Relaxed crystal structures

ZnCP2 (I-42d), relaxed in r2SCAN+rVV10:
{"group": "I-42d", "cell": {"a": 4.987, "c": 9.002}, "sites": [["Zn", "4a", 0, 0, 0], ["C", "4b", 0, 0, 0.5], ["P", "8d", 0.3151, 0.25, 0.125]]}
